Relaxed structures: InAs/In0.1875Al0.75Ga0.0625As0.375Sb0.625 on In0.75Al0.25As(001)

Each layer is strained to the substrate's lattice, and an alloy is one quasirandom cell.

Bulk In0.1875Al0.75Ga0.0625As0.375Sb0.625, strained in its (001) plane (12 Al, 6 As, 1 Ga, 3 In and 10 Sb atoms), relaxed in r2SCAN+rVV10:
32
Lattice="8.4584 0 0 0 8.4584 0 0 0 12.194" pbc="T T T"
Al 4.092 4.319 0.801
Al 4.095 8.371 0.802
Al 0.145 0.026 0.913
Al 0.148 4.198 0.913
Sb 6.303 4.171 2.234
Sb 6.313 0.047 2.256
As 2.174 4.244 2.359
As 2.162 8.434 2.371
Al 2.237 2.116 3.691
Al 2.151 6.33 3.788
Al 6.191 2.119 3.859
In 6.334 6.327 3.947
Sb 0.034 2.198 5.176
As 4.16 2.114 5.266
As 0.152 6.253 5.253
As 4.1 6.351 5.344
Ga 4.165 0.019 6.679
Al 4.179 4.219 6.657
Al 0.057 4.325 6.755
In 0.043 8.377 6.767
Sb 6.319 4.192 8.232
Sb 6.221 0.044 8.315
Sb 2.153 4.267 8.348
Sb 2.228 8.429 8.428
Al 2.13 2.138 9.875
Al 6.323 2.141 9.911
Al 2.24 6.326 10.006
In 6.221 6.323 10.034
Sb 0.037 2.112 11.466
Sb 4.188 2.128 11.493
Sb 0.108 6.342 11.568
As 4.098 6.336 11.597

A superlattice of the two layers (19 Al, 35 As, 1 Ga, 28 In and 13 Sb atoms), relaxed in r2SCAN:
96
Lattice="8.4584 0 0 0 8.4584 0 0 0 36.9021" pbc="T T T"
In 4.181 0.009 0.662
In 4.181 4.222 0.658
In 0.044 4.279 0.732
In 0.045 8.413 0.737
As 6.322 4.244 2.211
As 6.323 8.443 2.214
As 2.134 0.006 2.311
As 2.134 4.223 2.307
In 6.341 2.115 3.781
In 6.321 6.343 3.81
In 2.117 2.115 3.865
In 2.134 6.343 3.856
As 4.251 2.114 5.392
As 8.437 2.114 5.385
As 4.24 6.343 5.416
As 8.445 6.343 5.377
In 4.235 0.006 6.966
In 4.235 4.222 6.966
In 8.454 4.231 6.951
In 8.454 8.455 6.951
As 2.112 0.001 8.524
As 6.348 0 8.525
As 2.112 4.225 8.523
As 6.348 4.227 8.524
In 2.116 2.114 10.099
In 6.345 2.114 10.086
In 2.116 6.341 10.094
In 6.346 6.341 10.082
As 4.24 2.113 11.661
As 8.45 2.114 11.654
As 4.242 6.34 11.655
As 8.45 6.34 11.653
In 4.253 4.23 13.229
In 8.44 4.226 13.22
In 4.253 8.453 13.225
In 8.439 8.457 13.213
As 2.112 4.231 14.748
As 2.11 8.449 14.739
As 6.353 0 14.826
As 6.352 4.222 14.833
In 2.118 2.107 16.282
In 2.096 6.345 16.302
In 6.352 2.108 16.417
In 6.365 6.344 16.402
As 0.077 2.108 17.942
As 4.167 2.102 17.923
As 4.182 6.349 17.904
As 0.052 6.342 17.973
Al 4.106 4.238 19.218
Al 0.14 0.009 19.297
Al 0.14 4.212 19.291
Al 4.11 8.441 19.254
Sb 6.334 0.064 20.693
Sb 6.316 4.15 20.657
As 2.162 4.246 20.754
As 2.145 8.431 20.781
Al 2.216 2.119 22.107
Al 2.152 6.327 22.207
Al 6.211 2.121 22.311
In 6.331 6.322 22.359
Sb 0.043 2.198 23.642
As 4.153 2.116 23.689
As 0.15 6.251 23.687
As 4.1 6.349 23.775
Ga 4.162 0.021 25.124
Al 4.177 4.218 25.099
Al 0.061 4.333 25.209
In 0.047 8.367 25.225
Sb 6.315 4.196 26.688
Sb 6.216 0.045 26.777
Sb 2.158 4.269 26.807
Sb 2.234 8.429 26.896
Al 2.134 2.144 28.349
Al 6.32 2.146 28.377
Al 2.242 6.322 28.482
In 6.211 6.321 28.507
Sb 0.035 2.119 29.939
Sb 4.19 2.139 29.98
Sb 0.104 6.344 30.043
As 4.092 6.328 30.088
Al 4.089 4.321 31.516
Al 4.089 8.373 31.48
Al 0.141 0.031 31.585
Al 0.142 4.202 31.591
Sb 6.309 0.047 32.935
Sb 6.316 4.185 32.95
As 2.147 4.249 33.069
As 2.155 8.442 33.052
Al 2.223 2.112 34.404
Al 2.123 6.348 34.503
Al 6.189 2.112 34.55
In 6.365 6.349 34.669
Sb 0.014 2.113 35.895
As 4.167 2.114 35.944
As 0.161 6.349 36.026
As 4.095 6.347 36.008
